Relaxed structures from a DFT study of Ti(CH3)Cl2 adsorbed on Al-terminated Al3Ti(110)

They can include metastable forms and reference structures, such as a clean host or a free molecule. Learned potentials proposed many of the starting structures, and made any amorphous part.

A slab (Al66CCl2H3Ti19, net moment 0.6 μB), relaxed in rev-vdW-DF2 with the first 48 atoms held:
91
Lattice="10.842 0 0 -2.7105 12.9145 0 0 0 25" pbc="T T F"
Al 1.355 2.152 6
Al 4.066 2.152 6
Al 6.776 2.152 6
Al 9.487 2.152 6
Al -1.355 6.457 6
Al 1.355 6.457 6
Al 4.066 6.457 6
Al 6.776 6.457 6
Al -1.355 10.762 6
Al 1.355 10.762 6
Al 4.066 10.762 6
Al 6.776 10.762 6
Al 0 0 7.355
Ti 2.711 0 7.355
Al 5.421 0 7.355
Ti 8.132 0 7.355
Ti 0 4.305 7.355
Al 2.71 4.305 7.355
Ti 5.421 4.305 7.355
Al 8.132 4.305 7.355
Al 0 8.61 7.355
Ti 2.711 8.61 7.355
Al 5.421 8.61 7.355
Ti 8.131 8.61 7.355
Al 1.355 2.152 8.71
Al 4.066 2.152 8.71
Al 6.776 2.152 8.71
Al 9.487 2.152 8.71
Al -1.355 6.457 8.71
Al 1.355 6.457 8.71
Al 4.066 6.457 8.71
Al 6.776 6.457 8.71
Al -1.355 10.762 8.71
Al 1.355 10.762 8.71
Al 4.066 10.762 8.71
Al 6.776 10.762 8.71
Ti 0 0 10.066
Al 2.711 0 10.066
Ti 5.421 0 10.066
Al 8.132 0 10.066
Al 0 4.305 10.066
Ti 2.71 4.305 10.066
Al 5.421 4.305 10.066
Ti 8.132 4.305 10.066
Ti 0 8.61 10.066
Al 2.711 8.61 10.066
Ti 5.421 8.61 10.066
Al 8.131 8.61 10.066
Al 1.358 2.158 11.422
Al 4.069 2.16 11.412
Al 6.782 2.155 11.396
Al 9.485 2.157 11.384
Al -1.354 6.46 11.413
Al 1.355 6.455 11.415
Al 4.063 6.451 11.408
Al 6.776 6.457 11.409
Al -1.36 10.759 11.405
Al 1.36 10.76 11.397
Al 4.071 10.758 11.378
Al 6.772 10.759 11.374
Ti 8.134 0 12.77
Ti -0.001 4.285 12.788
Ti 5.424 4.3 12.781
Ti 2.714 8.628 12.787
Ti 8.129 8.635 12.787
Ti 0 12.903 12.766
Al -0.002 0.007 12.931
Al 5.42 8.585 12.948
Al 2.723 12.909 12.903
Al 2.71 4.273 12.983
Al 8.13 4.326 12.955
Al 0.001 8.637 13.029
Al 9.46 2.166 14.02
Al 4.093 10.76 14.014
Al 6.744 10.756 14.005
Al 6.791 2.147 14.051
Al 4.116 2.162 14.084
Al 1.355 6.448 14.069
Al -1.349 6.458 14.068
Al 4.059 6.46 14.063
Al 6.783 6.467 14.069
Al 1.399 10.78 14.117
Al 1.348 2.161 14.199
Al -1.39 10.756 14.155
Ti 2.663 0.078 15.402
C 1.471 1.826 16.317
H 1.463 2.926 16.424
Cl -1.675 11.471 16.427
Cl 1.719 11.772 16.386
H 0.534 1.444 16.751
H 2.312 1.528 16.993

A slab (Al66CCl2H3Ti19, net moment 0.6 μB), relaxed in rev-vdW-DF2 with the first 48 atoms held:
91
Lattice="10.842 0 0 -2.7105 12.9145 0 0 0 25" pbc="T T F"
Al 1.355 2.152 6
Al 4.066 2.152 6
Al 6.776 2.152 6
Al 9.487 2.152 6
Al -1.355 6.457 6
Al 1.355 6.457 6
Al 4.066 6.457 6
Al 6.776 6.457 6
Al -1.355 10.762 6
Al 1.355 10.762 6
Al 4.066 10.762 6
Al 6.776 10.762 6
Al 0 0 7.355
Ti 2.711 0 7.355
Al 5.421 0 7.355
Ti 8.132 0 7.355
Ti 0 4.305 7.355
Al 2.71 4.305 7.355
Ti 5.421 4.305 7.355
Al 8.132 4.305 7.355
Al 0 8.61 7.355
Ti 2.711 8.61 7.355
Al 5.421 8.61 7.355
Ti 8.131 8.61 7.355
Al 1.355 2.152 8.71
Al 4.066 2.152 8.71
Al 6.776 2.152 8.71
Al 9.487 2.152 8.71
Al -1.355 6.457 8.71
Al 1.355 6.457 8.71
Al 4.066 6.457 8.71
Al 6.776 6.457 8.71
Al -1.355 10.762 8.71
Al 1.355 10.762 8.71
Al 4.066 10.762 8.71
Al 6.776 10.762 8.71
Ti 0 0 10.066
Al 2.711 0 10.066
Ti 5.421 0 10.066
Al 8.132 0 10.066
Al 0 4.305 10.066
Ti 2.71 4.305 10.066
Al 5.421 4.305 10.066
Ti 8.132 4.305 10.066
Ti 0 8.61 10.066
Al 2.711 8.61 10.066
Ti 5.421 8.61 10.066
Al 8.131 8.61 10.066
Al 1.359 2.155 11.374
Al 4.06 2.157 11.378
Al 6.772 2.155 11.397
Al 9.492 2.155 11.405
Al 1.356 6.458 11.409
Al 4.069 6.463 11.408
Al 6.777 6.46 11.415
Al 9.486 6.454 11.413
Al -1.353 10.758 11.384
Al 1.349 10.76 11.396
Al 4.062 10.754 11.412
Al 6.774 10.757 11.423
Ti 2.708 0.001 12.77
Ti 8.131 0.012 12.766
Ti 0.003 4.28 12.787
Ti 5.419 4.287 12.787
Ti 2.709 8.615 12.781
Ti 8.134 8.63 12.788
Al 5.409 0.006 12.902
Al 2.713 4.33 12.948
Al -2.709 12.908 12.931
Al 8.132 4.278 13.029
Al 0.003 8.588 12.955
Al 5.423 8.643 12.983
Al 1.389 2.159 14.005
Al 4.04 2.155 14.014
Al -1.327 10.749 14.02
Al 6.735 2.135 14.117
Al 1.35 6.448 14.069
Al 4.074 6.455 14.063
Al 6.778 6.467 14.069
Al 9.482 6.457 14.069
Al 1.342 10.768 14.051
Al 4.018 10.753 14.084
Al 9.523 2.159 14.155
Al 6.787 10.754 14.2
Ti 5.472 12.837 15.403
C 6.664 11.088 16.318
Cl 6.417 1.144 16.387
Cl 9.812 1.441 16.426
H 6.669 9.988 16.425
H 7.602 11.467 16.753
H 5.824 11.388 16.994

A slab (Al66CCl2H3Ti19), relaxed in rev-vdW-DF2 with the first 48 atoms held:
91
Lattice="10.842 0 0 -2.7105 12.9145 0 0 0 25" pbc="T T F"
Al 1.355 2.152 6
Al 4.066 2.152 6
Al 6.776 2.152 6
Al 9.487 2.152 6
Al -1.355 6.457 6
Al 1.355 6.457 6
Al 4.066 6.457 6
Al 6.776 6.457 6
Al -1.355 10.762 6
Al 1.355 10.762 6
Al 4.066 10.762 6
Al 6.776 10.762 6
Al 0 0 7.355
Ti 2.711 0 7.355
Al 5.421 0 7.355
Ti 8.132 0 7.355
Ti 0 4.305 7.355
Al 2.71 4.305 7.355
Ti 5.421 4.305 7.355
Al 8.132 4.305 7.355
Al 0 8.61 7.355
Ti 2.711 8.61 7.355
Al 5.421 8.61 7.355
Ti 8.131 8.61 7.355
Al 1.355 2.152 8.71
Al 4.066 2.152 8.71
Al 6.776 2.152 8.71
Al 9.487 2.152 8.71
Al -1.355 6.457 8.71
Al 1.355 6.457 8.71
Al 4.066 6.457 8.71
Al 6.776 6.457 8.71
Al -1.355 10.762 8.71
Al 1.355 10.762 8.71
Al 4.066 10.762 8.71
Al 6.776 10.762 8.71
Ti 0 0 10.066
Al 2.711 0 10.066
Ti 5.421 0 10.066
Al 8.132 0 10.066
Al 0 4.305 10.066
Ti 2.71 4.305 10.066
Al 5.421 4.305 10.066
Ti 8.132 4.305 10.066
Ti 0 8.61 10.066
Al 2.711 8.61 10.066
Ti 5.421 8.61 10.066
Al 8.131 8.61 10.066
Al 1.352 2.15 11.425
Al 4.075 2.153 11.382
Al 6.783 2.157 11.378
Al 9.486 2.157 11.37
Al -1.354 6.462 11.411
Al 1.353 6.455 11.411
Al 4.062 6.452 11.411
Al 6.774 6.461 11.41
Al -1.355 10.755 11.4
Al 1.357 10.757 11.404
Al 4.069 10.761 11.401
Al 6.775 10.762 11.386
Ti 2.714 0.005 12.806
Ti 8.135 0.005 12.773
Ti -0.002 4.285 12.784
Ti 5.425 4.289 12.779
Ti 2.709 8.611 12.787
Ti 8.128 8.632 12.787
Al 5.441 0.018 12.897
Al 8.133 4.341 12.945
Al 8.128 12.904 12.937
Al 2.706 4.277 13.009
Al -0.001 8.631 12.988
Al 5.414 8.594 12.958
Al 6.811 2.165 14.012
Al 9.456 2.172 13.989
Al 6.741 10.752 14.025
Al 4.128 2.169 14.077
Al 1.347 6.449 14.064
Al -1.353 6.464 14.068
Al 4.067 6.452 14.067
Al 6.777 6.459 14.069
Al -1.381 10.728 14.135
Al 1.392 10.769 14.05
Al 4.068 10.772 14.056
Al 1.331 2.149 14.198
Ti 2.631 0.118 15.456
C 1.168 1.706 16.297
Cl 4.474 1.191 16.408
H 0.171 1.283 16.491
H 1.131 2.788 16.517
Cl -1.307 11.266 16.5
H 1.846 1.318 17.093

A slab (Al66CCl2H3Ti19, net moment 0.6 μB), relaxed in rev-vdW-DF2 with the first 48 atoms held:
91
Lattice="10.842 0 0 -2.7105 12.9145 0 0 0 25" pbc="T T F"
Al 1.355 2.152 6
Al 4.066 2.152 6
Al 6.776 2.152 6
Al 9.487 2.152 6
Al -1.355 6.457 6
Al 1.355 6.457 6
Al 4.066 6.457 6
Al 6.776 6.457 6
Al -1.355 10.762 6
Al 1.355 10.762 6
Al 4.066 10.762 6
Al 6.776 10.762 6
Al 0 0 7.355
Ti 2.711 0 7.355
Al 5.421 0 7.355
Ti 8.132 0 7.355
Ti 0 4.305 7.355
Al 2.71 4.305 7.355
Ti 5.421 4.305 7.355
Al 8.132 4.305 7.355
Al 0 8.61 7.355
Ti 2.711 8.61 7.355
Al 5.421 8.61 7.355
Ti 8.131 8.61 7.355
Al 1.355 2.152 8.71
Al 4.066 2.152 8.71
Al 6.776 2.152 8.71
Al 9.487 2.152 8.71
Al -1.355 6.457 8.71
Al 1.355 6.457 8.71
Al 4.066 6.457 8.71
Al 6.776 6.457 8.71
Al -1.355 10.762 8.71
Al 1.355 10.762 8.71
Al 4.066 10.762 8.71
Al 6.776 10.762 8.71
Ti 0 0 10.066
Al 2.711 0 10.066
Ti 5.421 0 10.066
Al 8.132 0 10.066
Al 0 4.305 10.066
Ti 2.71 4.305 10.066
Al 5.421 4.305 10.066
Ti 8.132 4.305 10.066
Ti 0 8.61 10.066
Al 2.711 8.61 10.066
Ti 5.421 8.61 10.066
Al 8.131 8.61 10.066
Al 1.353 2.161 11.402
Al 4.067 2.159 11.409
Al 6.78 2.153 11.399
Al 9.483 2.155 11.388
Al -1.353 6.463 11.412
Al 1.357 6.458 11.415
Al 4.064 6.453 11.408
Al 6.777 6.454 11.408
Al -1.364 10.758 11.397
Al 1.357 10.762 11.418
Al 4.069 10.757 11.368
Al 6.77 10.757 11.376
Ti -0.005 4.292 12.784
Ti 5.421 4.297 12.785
Ti 2.713 8.631 12.789
Ti 8.127 8.629 12.775
Ti -0.012 12.911 12.778
Ti 5.421 12.911 12.772
Al 5.42 8.577 12.937
Al 2.723 12.903 12.891
Al 10.834 0.005 12.962
Al 2.711 4.28 12.985
Al 8.127 4.324 12.961
Al 0.005 8.647 13.021
Al 9.453 2.165 14.028
Al 4.096 10.742 13.988
Al 6.741 10.748 14.006
Al 4.11 2.142 14.075
Al 6.785 2.147 14.055
Al 1.328 2.193 14.149
Al -1.353 6.461 14.065
Al 1.352 6.455 14.069
Al 4.056 6.461 14.064
Al 6.781 6.466 14.067
Al -1.406 10.716 14.143
Al 1.396 10.811 14.173
Ti -0.001 12.838 15.405
C 1.685 11.615 16.227
H 2.688 12.07 16.161
Cl 1.51 1.743 16.483
Cl -1.486 11.191 16.467
H 1.784 10.603 16.654
H 1.142 12.164 17.044

A slab (Al66CCl2H3Ti19, net moment 0.6 μB), relaxed in rev-vdW-DF2 with the first 48 atoms held:
91
Lattice="10.842 0 0 -2.7105 12.9145 0 0 0 25" pbc="T T F"
Al 1.355 2.152 6
Al 4.066 2.152 6
Al 6.776 2.152 6
Al 9.487 2.152 6
Al -1.355 6.457 6
Al 1.355 6.457 6
Al 4.066 6.457 6
Al 6.776 6.457 6
Al -1.355 10.762 6
Al 1.355 10.762 6
Al 4.066 10.762 6
Al 6.776 10.762 6
Al 0 0 7.355
Ti 2.711 0 7.355
Al 5.421 0 7.355
Ti 8.132 0 7.355
Ti 0 4.305 7.355
Al 2.71 4.305 7.355
Ti 5.421 4.305 7.355
Al 8.132 4.305 7.355
Al 0 8.61 7.355
Ti 2.711 8.61 7.355
Al 5.421 8.61 7.355
Ti 8.131 8.61 7.355
Al 1.355 2.152 8.71
Al 4.066 2.152 8.71
Al 6.776 2.152 8.71
Al 9.487 2.152 8.71
Al -1.355 6.457 8.71
Al 1.355 6.457 8.71
Al 4.066 6.457 8.71
Al 6.776 6.457 8.71
Al -1.355 10.762 8.71
Al 1.355 10.762 8.71
Al 4.066 10.762 8.71
Al 6.776 10.762 8.71
Ti 0 0 10.066
Al 2.711 0 10.066
Ti 5.421 0 10.066
Al 8.132 0 10.066
Al 0 4.305 10.066
Ti 2.71 4.305 10.066
Al 5.421 4.305 10.066
Ti 8.132 4.305 10.066
Ti 0 8.61 10.066
Al 2.711 8.61 10.066
Ti 5.421 8.61 10.066
Al 8.131 8.61 10.066
Al 1.358 2.156 11.389
Al 4.061 2.154 11.397
Al 6.776 2.159 11.409
Al 9.489 2.16 11.404
Al 1.356 6.456 11.411
Al 4.066 6.462 11.412
Al 6.774 6.459 11.409
Al 9.484 6.45 11.409
Al -1.349 10.757 11.374
Al 1.353 10.758 11.369
Al 4.064 10.763 11.419
Al 6.785 10.759 11.396
Ti 0.004 4.285 12.786
Ti 5.42 4.302 12.784
Ti 2.708 8.634 12.79
Ti 8.135 8.625 12.773
Ti 0 12.912 12.771
Ti 5.434 12.909 12.778
Al -0.001 8.573 12.945
Al 2.698 12.902 12.889
Al 0.009 0.007 12.962
Al 2.716 4.326 12.958
Al 8.13 4.277 12.988
Al 5.416 8.652 13.014
Al 1.389 2.164 14.028
Al -1.321 10.747 14.003
Al 1.321 10.742 13.99
Al 4.058 2.149 14.053
Al 6.733 2.14 14.076
Al 1.354 6.457 14.069
Al 4.066 6.47 14.068
Al 6.783 6.464 14.062
Al 9.483 6.45 14.066
Al 6.827 10.718 14.14
Al 9.512 2.191 14.153
Al 4.022 10.814 14.175
Ti 5.42 12.838 15.408
C 3.733 11.616 16.228
H 2.724 12.055 16.153
Cl 9.334 1.74 16.486
Cl 6.907 11.186 16.466
H 3.647 10.608 16.666
H 4.262 12.184 17.042
